Relaxed structures: NaBe4As3

In NaBe4As3, every As atom was replaced by P, Sb or Bi. Each began in the structure of NaBe4As3, and the atoms and the lattice relaxed within its symmetry.

NaBe4As3 (R-3m), relaxed in r2SCAN (VASP):
{"group": "R-3m", "cell": {"a": 3.778, "c": 31.078}, "sites": [["As", "3b", 0, 0, 0.5], ["As", "6c", 0, 0, 0.2676], ["Be", "6c", 0, 0, 0.1976], ["Be", "6c", 0, 0, 0.4158], ["Na", "3a", 0, 0, 0]]}

NaBe4As3 (R-3m), relaxed in SCAN+rVV10 (VASP):
{"group": "R-3m", "cell": {"a": 3.764, "c": 30.866}, "sites": [["As", "3b", 0, 0, 0.5], ["As", "6c", 0, 0, 0.2681], ["Be", "6c", 0, 0, 0.1978], ["Be", "6c", 0, 0, 0.4156], ["Na", "3a", 0, 0, 0]]}

NaBe4P3 (R-3m), relaxed in PBEsol (VASP):
{"group": "R-3m", "cell": {"a": 3.615, "c": 30.011}, "sites": [["Be", "6c", 0, 0, 0.1968], ["Be", "6c", 0, 0, 0.4181], ["Na", "3a", 0, 0, 0], ["P", "3b", 0, 0, 0.5], ["P", "6c", 0, 0, 0.2659]]}

NaBe4P3 (R-3m), relaxed in SCAN+rVV10 (VASP):
{"group": "R-3m", "cell": {"a": 3.624, "c": 29.875}, "sites": [["Be", "6c", 0, 0, 0.1971], ["Be", "6c", 0, 0, 0.4156], ["Na", "3a", 0, 0, 0], ["P", "3b", 0, 0, 0.5], ["P", "6c", 0, 0, 0.2667]]}

NaBe4Sb3 (R-3m), unstable to distortion according to a learned potential, relaxed in PBEsol (VASP):
{"group": "R-3m", "cell": {"a": 4.05, "c": 33.566}, "sites": [["Be", "6c", 0, 0, 0.1978], ["Be", "6c", 0, 0, 0.4214], ["Na", "3a", 0, 0, 0], ["Sb", "3b", 0, 0, 0.5], ["Sb", "6c", 0, 0, 0.2687]]}

NaBe4Sb3 (R-3m), unstable to distortion according to a learned potential, relaxed in SCAN+rVV10 (VASP):
{"group": "R-3m", "cell": {"a": 4.075, "c": 33.411}, "sites": [["Be", "6c", 0, 0, 0.1979], ["Be", "6c", 0, 0, 0.4185], ["Na", "3a", 0, 0, 0], ["Sb", "3b", 0, 0, 0.5], ["Sb", "6c", 0, 0, 0.2693]]}

NaBe4Bi3 (R-3m), unstable to distortion according to a learned potential, relaxed in PBEsol (VASP):
{"group": "R-3m", "cell": {"a": 4.153, "c": 34.459}, "sites": [["Be", "6c", 0, 0, 0.1991], ["Be", "6c", 0, 0, 0.4222], ["Bi", "3b", 0, 0, 0.5], ["Bi", "6c", 0, 0, 0.27], ["Na", "3a", 0, 0, 0]]}

NaBe4Bi3 (R-3m), unstable to distortion according to a learned potential, relaxed in SCAN+rVV10 (VASP):
{"group": "R-3m", "cell": {"a": 4.172, "c": 34.075}, "sites": [["Be", "6c", 0, 0, 0.1987], ["Be", "6c", 0, 0, 0.4199], ["Bi", "3b", 0, 0, 0.5], ["Bi", "6c", 0, 0, 0.2706], ["Na", "3a", 0, 0, 0]]}

NaBe4P3 (R-3m), held on the lattice of NaBe4As3, relaxed in r2SCAN (VASP):
{"group": "R-3m", "cell": {"a": 3.778, "c": 31.076}, "sites": [["Be", "6c", 0, 0, 0.1963], ["Be", "6c", 0, 0, 0.4163], ["Na", "3a", 0, 0, 0], ["P", "3b", 0, 0, 0.5], ["P", "6c", 0, 0, 0.264]]}

NaBe4P3 (R-3m), held on the lattice of NaBe4As3, relaxed in PBEsol (VASP):
{"group": "R-3m", "cell": {"a": 3.757, "c": 31.025}, "sites": [["Be", "6c", 0, 0, 0.196], ["Be", "6c", 0, 0, 0.4185], ["Na", "3a", 0, 0, 0], ["P", "3b", 0, 0, 0.5], ["P", "6c", 0, 0, 0.2636]]}

NaBe4P3 (R-3m), held on the lattice of NaBe4As3, relaxed in SCAN+rVV10 (VASP):
{"group": "R-3m", "cell": {"a": 3.765, "c": 30.862}, "sites": [["Be", "6c", 0, 0, 0.1962], ["Be", "6c", 0, 0, 0.4163], ["Na", "3a", 0, 0, 0], ["P", "3b", 0, 0, 0.5], ["P", "6c", 0, 0, 0.2642]]}
